Relaxed structures from a DFT study of Ti on Te's site in free-standing monolayer 2H-MoTe2

They can include metastable forms and reference structures, such as a clean host or a free molecule. Learned potentials proposed many of the starting structures, and made any amorphous part.

A slab (Mo36Te71Ti, charge -1, net moment 1 μB), relaxed in HSE06:
108
Lattice="21.0747 0 0 -10.5374 18.2512 0 0 0 20" pbc="T T F"
Te 0.049 2.053 8.045
Te 3.564 2.012 8.222
Te -1.748 5.127 8.2
Te 1.762 5.119 8.23
Te -8.73 17.218 8.202
Te 5.166 17.177 8.244
Te 7.039 2.034 8.334
Te 10.543 2.029 8.348
Te 14.066 2.015 8.349
Te 17.581 1.977 8.29
Te 5.273 5.073 8.323
Te 15.815 5.056 8.306
Te -3.518 8.113 8.329
Te 3.521 8.118 8.335
Te 14.048 8.107 8.346
Te 0.002 8.155 8.286
Te -5.275 11.151 8.335
Te -1.764 11.163 8.327
Te 1.753 11.16 8.336
Te 5.27 11.156 8.349
Te 12.288 11.155 8.347
Te -7.028 14.19 8.325
Te -3.509 14.186 8.328
Te -0.01 14.19 8.335
Te 3.488 14.174 8.345
Te 10.529 14.209 8.307
Te -5.232 17.22 8.286
Te -1.751 17.232 8.333
Te 1.728 17.228 8.346
Te 8.737 17.264 8.273
Te 8.787 5.072 8.355
Te 12.302 5.062 8.359
Te 7.029 8.116 8.357
Te 10.538 8.112 8.354
Te 8.777 11.163 8.358
Te 7.017 14.211 8.351
Mo 0.076 0.134 9.921
Mo 1.708 3.005 9.92
Mo -1.579 3.058 9.933
Mo -0.017 6.106 10.029
Mo -7.013 18.239 10.026
Mo 10.521 0.002 10.133
Mo 5.245 3.039 10.086
Mo 8.785 3.041 10.135
Mo 12.303 3.027 10.136
Mo 15.852 3.052 10.091
Mo -3.489 6.046 10.074
Mo 3.497 6.063 10.088
Mo 7.018 6.079 10.132
Mo 10.543 6.088 10.142
Mo 14.079 6.075 10.125
Mo -5.27 9.126 10.123
Mo -1.748 9.129 10.1
Mo 1.747 9.125 10.108
Mo 5.266 9.128 10.136
Mo 8.787 9.129 10.143
Mo 12.293 9.124 10.137
Mo -7.025 12.17 10.123
Mo -3.52 12.164 10.121
Mo -0.011 12.167 10.123
Mo 3.505 12.153 10.134
Mo 7.017 12.179 10.137
Mo 10.541 12.196 10.126
Mo -8.801 15.248 10.073
Mo -5.266 15.216 10.099
Mo -1.762 15.204 10.123
Mo 1.732 15.195 10.131
Mo 5.23 15.222 10.119
Mo 8.81 15.244 10.089
Mo 6.853 18.145 10.06
Mo -3.516 18.245 10.106
Mo 3.509 18.215 10.119
Ti 0.021 2.028 11.674
Te 3.394 2.008 11.811
Te 17.739 1.989 11.774
Te -1.677 4.988 11.823
Te 1.672 4.972 11.805
Te -8.82 17.354 11.813
Te 8.831 17.401 11.782
Te 6.988 2.026 11.89
Te 10.541 2.025 11.924
Te 14.111 2.018 11.886
Te 15.856 5.047 11.896
Te 5.236 5.051 11.891
Te 8.777 5.067 11.921
Te 12.317 5.062 11.914
Te -3.492 8.072 11.873
Te -0.004 8.084 11.871
Te 3.49 8.078 11.892
Te 7.02 8.109 11.921
Te 10.543 8.114 11.93
Te 14.063 8.103 11.913
Te -1.765 11.141 11.903
Te 1.743 11.138 11.909
Te -5.272 11.153 11.911
Te 5.266 11.156 11.925
Te 8.785 11.177 11.916
Te 12.292 11.169 11.912
Te -7.051 14.235 11.876
Te -3.529 14.197 11.901
Te -0.018 14.187 11.917
Te 3.498 14.184 11.913
Te 10.541 14.25 11.893
Te 7.044 14.251 11.885
Te -1.776 17.235 11.909
Te 1.741 17.232 11.911
Te -5.297 17.251 11.867
Te 5.22 17.208 11.955

A slab (Mo36Te71Ti, charge -1, net moment 1 μB), relaxed in HSE06:
108
Lattice="21.0747 0 0 -10.5374 18.2512 0 0 0 20" pbc="T T F"
Te 0.356 1.963 7.678
Te -8.561 17.102 7.903
Te 17.284 2.024 7.984
Te 3.699 2.002 8.051
Te -5.117 17.172 8.112
Te 5.134 17.177 8.094
Te 8.799 17.365 8.115
Te 7.08 2.04 8.227
Te 10.518 2.038 8.249
Te 13.946 2.035 8.212
Te -5.246 11.126 8.246
Te 12.276 11.156 8.239
Te -6.968 14.132 8.166
Te -3.447 14.135 8.211
Te 0.021 14.145 8.248
Te 7.029 14.227 8.215
Te 10.534 14.219 8.15
Te -1.702 17.206 8.212
Te 1.722 17.215 8.235
Te 5.224 5.093 8.285
Te 8.754 5.094 8.285
Te 12.268 5.094 8.298
Te 15.808 5.164 8.31
Te 6.989 8.115 8.313
Te 10.507 8.13 8.281
Te 14.034 8.137 8.299
Te -1.735 11.095 8.317
Te 1.75 11.091 8.32
Te 5.258 11.132 8.289
Te 8.76 11.168 8.267
Te 3.502 14.154 8.261
Te 1.643 5.033 8.407
Te -0.046 8.027 8.364
Te -3.486 8.072 8.372
Te 3.467 8.056 8.36
Te -1.779 4.675 8.805
Mo 19.503 1.696 9.493
Mo 0.445 0.07 9.634
Mo 17.333 0.028 9.842
Mo 1.866 2.702 9.823
Mo -6.915 18.198 9.825
Mo -8.743 15.241 9.884
Mo -5.221 15.188 9.945
Mo 8.831 15.313 9.913
Mo 10.529 0 10.028
Mo 5.281 3.015 9.998
Mo 8.784 3.044 10.049
Mo 15.664 3.093 9.988
Mo -7.019 12.167 10.004
Mo -3.512 12.161 10.048
Mo 7.018 12.217 10.04
Mo 10.537 12.239 10.004
Mo -1.729 15.189 10.016
Mo 1.747 15.197 10.034
Mo 5.271 15.257 9.992
Mo -3.467 18.223 9.973
Mo 3.497 18.226 9.992
Mo 12.247 3.028 10.054
Mo 3.49 6.006 10.123
Mo 6.993 6.069 10.084
Mo 10.5 6.108 10.073
Mo 14.01 6.116 10.088
Mo 1.72 9.09 10.138
Mo 5.246 9.125 10.108
Mo 8.764 9.149 10.072
Mo -5.285 9.168 10.084
Mo 12.257 9.16 10.06
Mo 0.006 12.165 10.082
Mo 3.52 12.152 10.073
Mo 17.477 6.134 10.237
Mo -1.742 9.122 10.162
Mo -0.084 6.165 10.288
Ti -0.657 3.39 11.052
Te 8.957 17.644 11.417
Te 17.694 2.165 11.548
Te -8.701 17.321 11.649
Te 3.517 1.876 11.73
Te -7.029 14.243 11.721
Te 10.558 14.336 11.726
Te -5.246 17.212 11.71
Te 7.018 1.986 11.79
Te 10.517 2.011 11.844
Te 14.027 1.997 11.814
Te 1.682 4.76 11.826
Te 12.249 5.067 11.847
Te -5.295 11.207 11.842
Te 8.79 11.226 11.814
Te 12.274 11.221 11.807
Te -3.514 14.211 11.793
Te 0.007 14.208 11.841
Te 3.544 14.225 11.807
Te 7.097 14.331 11.754
Te -1.753 17.221 11.799
Te 1.758 17.237 11.803
Te 5.28 17.278 11.795
Te 5.258 4.99 11.866
Te 15.699 5.042 11.901
Te 8.762 5.061 11.857
Te 3.494 8.056 11.897
Te 7.017 8.113 11.868
Te 10.516 8.142 11.859
Te -3.582 8.216 11.945
Te 14.01 8.155 11.858
Te -1.766 11.197 11.879
Te 1.767 11.165 11.877
Te 5.291 11.188 11.861
Te 0.004 8.188 12.023
Te -1.88 5.384 12.322

A slab (Mo36Te71Ti, charge -2), relaxed in HSE06:
108
Lattice="21.0747 0 0 -10.5374 18.2512 0 0 0 20" pbc="T T F"
Te -1.801 5.224 8.126
Te -8.586 17.091 8.075
Te 17.42 2.025 8.174
Te 3.457 1.97 8.296
Te 6.998 2.014 8.317
Te 13.994 2.034 8.329
Te 1.72 5.041 8.252
Te 8.734 5.061 8.347
Te 12.251 5.072 8.323
Te 15.788 5.096 8.332
Te 0.008 8.13 8.326
Te 3.502 8.096 8.332
Te 6.995 8.097 8.346
Te 10.503 8.108 8.35
Te 14.026 8.125 8.313
Te -3.527 8.192 8.256
Te 12.286 11.15 8.313
Te -5.244 11.156 8.311
Te -1.721 11.176 8.3
Te 1.784 11.163 8.325
Te 8.767 11.156 8.342
Te -6.948 14.132 8.279
Te -3.452 14.178 8.293
Te 0.04 14.199 8.336
Te 7.057 14.218 8.338
Te 10.558 14.206 8.324
Te -5.19 17.196 8.297
Te -1.722 17.228 8.321
Te 1.76 17.238 8.329
Te 5.255 17.245 8.324
Te 8.794 17.274 8.308
Te -0.146 1.978 8.428
Te 10.505 2.028 8.355
Te 5.206 5.034 8.365
Te 5.276 11.152 8.363
Te 3.544 14.206 8.352
Mo 19.019 3.262 9.909
Mo -10.217 18.013 9.943
Mo 1.678 3.044 10.046
Mo -0.04 6.042 10.043
Mo -3.487 6.201 10.041
Mo -8.675 15.179 10.048
Mo -7.012 18.124 10.037
Mo 14.032 0.002 10.119
Mo 17.502 0.098 10.075
Mo 5.221 2.967 10.101
Mo 8.728 3.031 10.128
Mo 15.785 3.022 10.081
Mo 12.264 3.061 10.125
Mo 3.416 6.066 10.107
Mo 6.984 6.075 10.133
Mo 10.505 6.069 10.126
Mo 14.001 6.105 10.095
Mo -5.266 9.132 10.089
Mo 1.772 9.143 10.111
Mo 5.251 9.105 10.136
Mo 8.746 9.127 10.131
Mo 12.282 9.136 10.108
Mo -1.784 9.16 10.08
Mo -7.006 12.142 10.092
Mo -3.472 12.172 10.094
Mo 0.026 12.164 10.112
Mo 3.516 12.175 10.133
Mo 7.034 12.192 10.135
Mo 10.545 12.164 10.106
Mo -5.205 15.157 10.078
Mo -1.732 15.2 10.109
Mo 1.781 15.226 10.127
Mo 5.306 15.233 10.128
Mo 8.811 15.249 10.099
Mo -3.471 18.241 10.103
Mo 0.011 18.234 10.126
Ti -0.5 1.736 11.184
Te 3.368 1.931 11.83
Te -1.791 5.091 11.841
Te 15.825 5.108 11.812
Te -0.021 8.082 11.829
Te -5.242 17.2 11.847
Te 8.89 17.403 11.791
Te 6.969 2 11.909
Te 10.509 2.027 11.9
Te 14.041 2.045 11.894
Te 17.582 2.08 11.887
Te 1.629 4.97 11.889
Te 5.182 5.015 11.872
Te 8.739 5.058 11.914
Te 12.278 5.082 11.91
Te -3.513 8.145 11.887
Te 3.474 8.076 11.911
Te 6.997 8.095 11.925
Te 10.522 8.114 11.896
Te 14.046 8.123 11.883
Te 1.764 11.149 11.914
Te -5.245 11.152 11.874
Te -1.737 11.153 11.891
Te 5.274 11.154 11.91
Te 8.789 11.168 11.908
Te 12.301 11.16 11.892
Te -6.973 14.166 11.869
Te -3.479 14.179 11.895
Te 0.023 14.192 11.897
Te 3.546 14.214 11.91
Te 7.08 14.245 11.91
Te 10.596 14.228 11.85
Te -8.675 17.167 11.91
Te -1.745 17.223 11.905
Te 1.767 17.244 11.922
Te 5.292 17.277 11.896

A slab (Mo36Te71Ti, charge +2, net moment 2 μB), relaxed in r2SCAN+rVV10:
108
Lattice="21.2375 0 0 -10.6187 18.3922 0 0 0 20" pbc="T T F"
Te -0.001 2.045 8.015
Te 3.547 2.043 8.266
Te 17.691 2.044 8.266
Te -1.773 5.115 8.265
Te 1.775 5.12 8.26
Te 0 8.194 8.335
Te 10.619 14.296 8.348
Te -8.84 17.362 8.26
Te -5.292 17.361 8.335
Te 5.292 17.361 8.335
Te 8.839 17.362 8.258
Te 7.08 2.056 8.361
Te 10.619 2.053 8.383
Te 14.158 2.056 8.36
Te 5.317 5.113 8.35
Te 8.853 5.115 8.379
Te 12.385 5.115 8.379
Te 15.921 5.113 8.35
Te -3.55 8.169 8.359
Te 3.552 8.17 8.358
Te 7.087 8.174 8.378
Te 10.619 8.174 8.387
Te 14.152 8.174 8.379
Te -5.317 11.234 8.382
Te -1.775 11.242 8.36
Te 1.776 11.242 8.36
Te 5.318 11.235 8.381
Te 8.853 11.232 8.378
Te 12.386 11.232 8.378
Te -7.088 14.297 8.359
Te -3.54 14.299 8.361
Te 0 14.306 8.372
Te 3.541 14.299 8.36
Te 7.088 14.297 8.358
Te -1.765 17.375 8.361
Te 1.765 17.375 8.361
Mo -0.002 0.174 9.974
Mo -1.61 2.975 9.984
Mo 1.61 2.983 9.98
Mo 3.5 0.021 10.071
Mo 7.071 0.009 10.148
Mo 14.167 0.009 10.148
Mo 17.739 0.021 10.07
Mo 5.256 3.063 10.127
Mo 15.981 3.062 10.127
Mo -3.509 6.087 10.126
Mo 0.002 6.083 10.07
Mo 3.51 6.088 10.125
Mo -1.773 9.185 10.147
Mo 1.775 9.185 10.146
Mo -5.321 15.33 10.147
Mo 5.322 15.329 10.146
Mo -8.872 15.374 10.125
Mo 8.872 15.374 10.124
Mo 10.619 0 10.167
Mo 8.835 3.075 10.174
Mo 12.403 3.074 10.174
Mo 7.073 6.127 10.171
Mo 10.619 6.132 10.185
Mo 14.165 6.127 10.171
Mo 5.311 9.18 10.173
Mo 8.851 9.195 10.184
Mo 12.388 9.195 10.184
Mo 15.928 9.179 10.173
Mo 0.001 12.25 10.16
Mo -3.539 12.261 10.166
Mo 3.539 12.262 10.165
Mo 7.094 12.268 10.172
Mo 10.619 12.269 10.17
Mo 14.144 12.268 10.173
Mo -1.78 15.333 10.161
Mo 1.78 15.332 10.16
Ti 0.012 2.019 11.792
Te 3.386 2.038 11.87
Te 7.031 2.049 11.944
Te 14.206 2.049 11.945
Te 17.849 2.036 11.871
Te -1.687 4.982 11.871
Te 1.69 4.985 11.871
Te 5.278 5.093 11.941
Te 15.96 5.092 11.941
Te -3.52 8.13 11.944
Te 0.001 8.121 11.908
Te 3.521 8.132 11.943
Te -7.108 14.343 11.943
Te 0 14.305 11.949
Te 7.108 14.343 11.942
Te 10.618 14.341 11.938
Te -5.355 17.397 11.911
Te 5.356 17.396 11.909
Te -8.919 17.503 11.87
Te 8.919 17.504 11.869
Te 10.619 2.046 11.963
Te 8.84 5.108 11.978
Te 12.398 5.108 11.978
Te 7.074 8.167 11.977
Te 10.619 8.175 11.985
Te 14.165 8.167 11.977
Te -5.311 11.238 11.962
Te -1.768 11.224 11.956
Te 1.77 11.224 11.956
Te 5.311 11.239 11.961
Te 8.853 11.248 11.976
Te 12.385 11.248 11.976
Te -3.552 14.313 11.956
Te 3.553 14.313 11.956
Te -1.783 17.377 11.957
Te 1.784 17.377 11.957

A slab (Mo36Te71Ti, charge +2), relaxed in rev-vdW-DF2:
108
Lattice="21.2289 0 0 -10.6145 18.3848 0 0 0 20" pbc="T T F"
Te 0.001 2.049 8.007
Te -1.784 5.103 8.227
Te 1.781 5.101 8.229
Te -8.787 17.329 8.189
Te 8.787 17.33 8.19
Te 3.506 2.05 8.303
Te 17.723 2.053 8.301
Te 5.308 5.108 8.342
Te 15.92 5.109 8.341
Te -3.553 8.168 8.324
Te 0 8.172 8.323
Te 3.552 8.167 8.325
Te -5.312 11.227 8.349
Te -1.775 11.241 8.329
Te 1.775 11.241 8.329
Te 5.312 11.227 8.349
Te 8.847 11.221 8.345
Te 12.382 11.22 8.343
Te -7.079 14.29 8.338
Te -3.536 14.3 8.335
Te 0 14.306 8.347
Te 3.536 14.3 8.336
Te 7.08 14.29 8.337
Te 10.615 14.279 8.29
Te -5.283 17.365 8.312
Te 5.283 17.365 8.311
Te 7.063 2.061 8.354
Te 10.615 2.056 8.373
Te 14.167 2.061 8.356
Te 8.845 5.107 8.368
Te 12.384 5.107 8.368
Te 7.085 8.165 8.352
Te 10.614 8.16 8.36
Te 14.144 8.165 8.352
Te -1.767 17.379 8.357
Te 1.768 17.379 8.356
Mo 0.002 0.074 9.885
Mo -1.536 3.049 10.014
Mo 1.538 3.046 10.016
Mo 5.25 3.068 10.142
Mo 15.981 3.071 10.143
Mo -0.001 6.018 10.054
Mo -3.484 6.094 10.121
Mo 3.483 6.092 10.121
Mo -1.788 9.185 10.13
Mo 1.787 9.184 10.13
Mo 0 12.246 10.146
Mo 10.616 12.267 10.146
Mo -5.312 15.335 10.138
Mo 5.314 15.337 10.138
Mo 8.899 15.364 10.095
Mo 12.331 15.365 10.095
Mo -7.115 18.373 10.076
Mo 7.114 18.375 10.075
Mo 7.053 0.017 10.156
Mo 10.615 0.009 10.174
Mo 14.176 0.015 10.156
Mo 8.828 3.069 10.182
Mo 12.4 3.07 10.182
Mo 7.064 6.13 10.171
Mo 10.615 6.128 10.183
Mo 14.165 6.13 10.171
Mo 5.308 9.173 10.159
Mo 8.849 9.188 10.17
Mo 12.379 9.188 10.17
Mo 15.921 9.173 10.159
Mo -3.54 12.259 10.151
Mo 3.54 12.258 10.151
Mo 7.088 12.253 10.155
Mo 14.14 12.252 10.154
Mo -1.778 15.325 10.157
Mo 1.777 15.325 10.157
Ti -0.002 1.681 11.758
Te 3.348 2.035 11.883
Te 17.882 2.037 11.882
Te -1.691 5.01 11.915
Te 1.689 5.009 11.915
Te 0 8.104 11.884
Te -7.116 14.336 11.924
Te 7.117 14.337 11.925
Te 10.615 14.322 11.941
Te -5.352 17.384 11.938
Te 5.352 17.384 11.938
Te -8.921 17.473 11.874
Te 8.921 17.473 11.872
Te 10.615 2.048 11.988
Te 7.02 2.053 11.972
Te 14.21 2.053 11.971
Te 5.263 5.103 11.956
Te 8.833 5.11 11.992
Te 12.396 5.11 11.993
Te 15.965 5.104 11.957
Te -3.519 8.139 11.953
Te 3.518 8.138 11.953
Te 7.072 8.171 11.985
Te 10.614 8.172 11.992
Te 14.157 8.171 11.984
Te -5.309 11.234 11.962
Te -1.769 11.221 11.955
Te 1.769 11.221 11.956
Te 5.309 11.234 11.963
Te 8.852 11.243 11.972
Te 12.378 11.243 11.973
Te -3.554 14.305 11.963
Te 0 14.294 11.96
Te 3.554 14.305 11.962
Te -1.786 17.371 11.97
Te 1.787 17.371 11.971

A slab (Mo81Te161Ti, charge +2), relaxed in r2SCAN+rVV10:
243
Lattice="31.8562 0 0 -15.9281 27.5883 0 0 0 20" pbc="T T F"
Te 0 2.048 7.979
Te -1.785 5.114 8.21
Te 1.784 5.115 8.208
Te -14.098 26.53 8.176
Te 14.098 26.53 8.176
Te 3.518 2.049 8.276
Te 28.339 2.05 8.278
Te 5.316 5.112 8.342
Te 26.54 5.112 8.342
Te -3.558 8.176 8.33
Te 0 8.185 8.315
Te 3.558 8.176 8.33
Te -1.777 11.251 8.345
Te 1.777 11.251 8.345
Te -12.389 23.488 8.34
Te 12.389 23.489 8.341
Te 15.928 23.478 8.286
Te -10.588 26.562 8.31
Te 10.588 26.562 8.31
Te 7.068 2.06 8.362
Te 10.613 2.054 8.408
Te 14.156 2.052 8.428
Te 17.7 2.052 8.428
Te 21.244 2.054 8.409
Te 24.788 2.059 8.362
Te 8.853 5.113 8.395
Te 12.391 5.112 8.422
Te 15.928 5.111 8.431
Te 19.466 5.112 8.422
Te 23.003 5.113 8.396
Te 7.095 8.175 8.375
Te 10.626 8.173 8.413
Te 14.16 8.172 8.428
Te 17.696 8.172 8.428
Te 21.23 8.173 8.413
Te 24.762 8.175 8.376
Te -5.319 11.236 8.384
Te 5.319 11.237 8.384
Te 8.858 11.236 8.403
Te 12.393 11.234 8.417
Te 15.928 11.232 8.423
Te 19.463 11.234 8.418
Te 22.999 11.236 8.403
Te -7.086 14.302 8.398
Te -3.545 14.308 8.384
Te 0 14.309 8.38
Te 3.545 14.308 8.384
Te 7.085 14.302 8.398
Te 10.622 14.298 8.408
Te 14.159 14.294 8.41
Te 17.697 14.294 8.41
Te 21.234 14.297 8.408
Te -8.851 17.365 8.397
Te -5.313 17.37 8.4
Te -1.772 17.375 8.397
Te 1.772 17.375 8.397
Te 5.313 17.37 8.4
Te 8.851 17.366 8.397
Te 12.389 17.359 8.394
Te 15.928 17.353 8.387
Te 19.467 17.359 8.395
Te -10.618 20.427 8.375
Te -7.08 20.435 8.395
Te -3.54 20.441 8.405
Te 0 20.442 8.409
Te 3.54 20.441 8.404
Te 7.08 20.435 8.395
Te 10.618 20.427 8.375
Te 14.157 20.417 8.359
Te 17.699 20.417 8.359
Te -8.841 23.496 8.364
Te -5.308 23.507 8.399
Te -1.77 23.51 8.415
Te 1.77 23.51 8.415
Te 5.308 23.507 8.399
Te 8.841 23.497 8.364
Te -7.075 26.577 8.384
Te -3.539 26.577 8.414
Te 0 26.576 8.423
Te 3.539 26.577 8.414
Te 7.075 26.577 8.384
Mo 0.001 0.082 9.846
Mo -1.547 3.037 9.965
Mo 1.549 3.037 9.962
Mo 0 6.028 10.02
Mo -12.425 27.58 10.043
Mo 12.425 27.581 10.044
Mo 7.045 0.017 10.15
Mo 24.811 0.017 10.15
Mo 5.244 3.067 10.12
Mo 26.611 3.067 10.121
Mo -3.484 6.092 10.096
Mo 3.484 6.091 10.095
Mo -1.783 9.184 10.117
Mo 1.783 9.184 10.117
Mo 15.928 21.477 10.134
Mo -10.632 24.544 10.13
Mo 10.632 24.544 10.13
Mo 14.211 24.568 10.072
Mo 17.645 24.568 10.071
Mo 10.601 0.009 10.198
Mo 14.152 0.007 10.217
Mo 17.704 0.007 10.217
Mo 21.255 0.009 10.198
Mo 8.814 3.069 10.187
Mo 12.373 3.071 10.216
Mo 15.928 3.069 10.225
Mo 19.483 3.071 10.216
Mo 23.042 3.069 10.187
Mo 7.058 6.132 10.169
Mo 10.608 6.129 10.208
Mo 14.154 6.131 10.225
Mo 17.702 6.131 10.225
Mo 21.248 6.129 10.208
Mo 24.798 6.132 10.169
Mo 5.306 9.168 10.161
Mo 8.841 9.189 10.196
Mo 12.385 9.195 10.217
Mo 15.928 9.194 10.224
Mo 19.471 9.195 10.218
Mo 23.015 9.189 10.197
Mo 26.55 9.168 10.161
Mo -3.532 12.25 10.166
Mo 0 12.238 10.152
Mo 3.532 12.25 10.166
Mo 7.08 12.254 10.19
Mo 10.619 12.255 10.207
Mo 14.159 12.259 10.215
Mo 17.698 12.259 10.215
Mo 21.237 12.255 10.207
Mo 24.776 12.254 10.19
Mo -5.311 15.319 10.19
Mo -1.772 15.318 10.181
Mo 1.772 15.318 10.181
Mo 5.311 15.319 10.19
Mo 8.851 15.325 10.197
Mo 12.391 15.325 10.2
Mo 15.928 15.325 10.2
Mo 19.465 15.325 10.201
Mo 23.005 15.325 10.198
Mo -10.625 18.397 10.186
Mo -7.087 18.393 10.192
Mo -3.544 18.392 10.195
Mo 0 18.389 10.195
Mo 3.543 18.392 10.195
Mo 7.087 18.393 10.192
Mo 10.624 18.397 10.185
Mo 14.166 18.394 10.177
Mo 17.69 18.394 10.177
Mo -8.865 21.468 10.174
Mo -5.319 21.463 10.194
Mo -1.774 21.462 10.204
Mo 1.773 21.462 10.204
Mo 5.319 21.463 10.194
Mo 8.865 21.468 10.174
Mo 12.402 21.461 10.152
Mo 19.454 21.461 10.152
Mo -7.099 24.532 10.177
Mo -3.55 24.531 10.204
Mo 0 24.529 10.213
Mo 3.55 24.531 10.204
Mo 7.098 24.532 10.177
Ti 0.009 1.723 11.706
Te 3.333 2.033 11.832
Te 28.522 2.034 11.832
Te -14.24 26.686 11.817
Te 14.241 26.687 11.817
Te 6.999 2.053 11.948
Te 24.857 2.053 11.949
Te -1.683 4.997 11.855
Te 1.683 4.996 11.854
Te 5.25 5.097 11.923
Te 26.606 5.097 11.923
Te -3.509 8.126 11.923
Te 0 8.094 11.85
Te 3.509 8.126 11.922
Te -1.762 11.205 11.944
Te 1.762 11.204 11.944
Te -12.44 23.55 11.897
Te 15.928 23.537 11.904
Te 12.44 23.55 11.897
Te -10.681 26.593 11.906
Te 10.681 26.593 11.907
Te 10.582 2.049 11.994
Te 14.146 2.048 12.014
Te 17.709 2.048 12.014
Te 21.274 2.049 11.994
Te 8.814 5.108 11.983
Te 12.373 5.111 12.013
Te 15.928 5.111 12.021
Te 19.483 5.111 12.013
Te 23.042 5.108 11.984
Te 7.058 8.163 11.978
Te 10.605 8.172 12.003
Te 14.153 8.176 12.018
Te 17.703 8.176 12.019
Te 21.251 8.172 12.004
Te 24.798 8.163 11.978
Te -5.295 11.216 11.962
Te 5.295 11.216 11.961
Te 8.84 11.234 11.994
Te 12.385 11.241 12.01
Te 15.928 11.242 12.014
Te 19.471 11.241 12.01
Te 23.016 11.234 11.995
Te -7.077 14.298 11.988
Te -3.536 14.287 11.975
Te 0 14.278 11.962
Te 3.536 14.287 11.974
Te 7.077 14.298 11.988
Te 10.618 14.306 11.997
Te 14.159 14.31 12.002
Te 17.698 14.31 12.002
Te 21.238 14.306 11.997
Te -8.857 17.376 11.988
Te -5.315 17.366 11.986
Te -1.772 17.36 11.984
Te 1.772 17.359 11.984
Te 5.315 17.366 11.985
Te 8.857 17.376 11.987
Te 12.396 17.381 11.982
Te 15.928 17.379 11.983
Te 19.46 17.381 11.982
Te -7.099 20.445 11.98
Te -3.55 20.437 11.992
Te 0 20.433 11.994
Te 3.549 20.437 11.991
Te 7.099 20.445 11.98
Te -10.64 20.454 11.967
Te 10.64 20.454 11.967
Te 14.17 20.456 11.951
Te 17.686 20.456 11.951
Te -8.887 23.521 11.957
Te -5.334 23.51 11.985
Te -1.779 23.505 12
Te 1.778 23.505 12
Te 5.334 23.51 11.985
Te 8.886 23.521 11.957
Te -7.124 26.581 11.967
Te -3.56 26.574 12.001
Te 0 26.571 12.01
Te 3.559 26.573 12.001
Te 7.123 26.581 11.967

A slab (Mo36Te71Ti, charge +1, net moment 1 μB), relaxed in rev-vdW-DF2:
108
Lattice="21.2289 0 0 -10.6145 18.3848 0 0 0 20" pbc="T T F"
Te -0.002 2.047 8.017
Te -1.776 5.119 8.232
Te 1.77 5.119 8.233
Te -8.808 17.341 8.212
Te 8.804 17.342 8.213
Te 3.526 2.042 8.269
Te 17.698 2.041 8.269
Te 7.066 2.054 8.344
Te 14.158 2.054 8.344
Te 5.304 5.107 8.329
Te 15.919 5.107 8.329
Te -3.55 8.168 8.329
Te -0.003 8.189 8.307
Te 3.544 8.168 8.329
Te -5.314 11.23 8.348
Te -1.776 11.242 8.333
Te 1.771 11.242 8.333
Te 5.309 11.23 8.348
Te 8.844 11.226 8.347
Te 12.38 11.226 8.347
Te -7.082 14.292 8.334
Te -3.538 14.297 8.336
Te -0.003 14.304 8.344
Te 3.533 14.297 8.336
Te 7.077 14.293 8.334
Te 10.612 14.288 8.304
Te -5.287 17.358 8.305
Te -1.768 17.372 8.347
Te 1.762 17.372 8.347
Te 5.281 17.358 8.305
Te 10.612 2.052 8.362
Te 8.843 5.107 8.36
Te 12.381 5.107 8.36
Te 7.078 8.167 8.352
Te 10.612 8.164 8.358
Te 14.145 8.167 8.352
Mo -0.001 0.106 9.929
Mo -1.595 3.02 9.993
Mo 1.59 3.019 9.993
Mo 7.057 0.008 10.145
Mo 14.166 0.007 10.145
Mo 5.252 3.064 10.126
Mo 15.971 3.064 10.126
Mo -3.504 6.093 10.114
Mo -0.003 6.08 10.057
Mo 3.498 6.093 10.114
Mo -1.776 9.185 10.13
Mo 1.771 9.185 10.13
Mo -0.003 12.252 10.147
Mo 10.612 12.267 10.148
Mo -5.315 15.332 10.135
Mo 5.31 15.332 10.135
Mo 8.877 15.36 10.102
Mo 12.347 15.361 10.102
Mo -7.104 18.381 10.067
Mo 7.098 18.381 10.068
Mo 10.612 0.006 10.164
Mo 8.829 3.067 10.169
Mo 12.395 3.067 10.169
Mo 7.061 6.124 10.161
Mo 10.612 6.127 10.174
Mo 14.163 6.124 10.161
Mo 5.303 9.179 10.157
Mo 8.845 9.189 10.167
Mo 12.379 9.189 10.167
Mo 15.921 9.18 10.157
Mo -3.543 12.257 10.151
Mo 3.538 12.257 10.151
Mo 7.082 12.258 10.154
Mo 14.142 12.258 10.154
Mo -1.777 15.324 10.153
Mo 1.772 15.324 10.153
Ti -0.004 1.86 11.739
Te 3.371 2.033 11.873
Te 17.852 2.033 11.873
Te -1.692 5.004 11.886
Te 1.687 5.004 11.886
Te 5.264 5.094 11.947
Te 15.959 5.094 11.947
Te -3.52 8.134 11.944
Te -0.003 8.12 11.904
Te 3.514 8.134 11.944
Te -7.112 14.337 11.931
Te 7.106 14.337 11.931
Te 10.612 14.33 11.938
Te -5.352 17.384 11.927
Te 5.346 17.384 11.928
Te -8.917 17.478 11.867
Te 8.912 17.479 11.867
Te 7.021 2.049 11.955
Te 10.612 2.046 11.976
Te 14.203 2.049 11.955
Te 8.83 5.106 11.98
Te 12.394 5.106 11.98
Te 7.066 8.166 11.975
Te 10.612 8.171 11.983
Te 14.158 8.166 11.975
Te -5.311 11.234 11.962
Te -1.771 11.222 11.954
Te 1.766 11.222 11.954
Te 5.306 11.234 11.962
Te 8.847 11.244 11.969
Te 12.377 11.244 11.969
Te -3.555 14.306 11.958
Te -0.003 14.297 11.958
Te 3.549 14.306 11.958
Te -1.787 17.37 11.963
Te 1.781 17.37 11.963
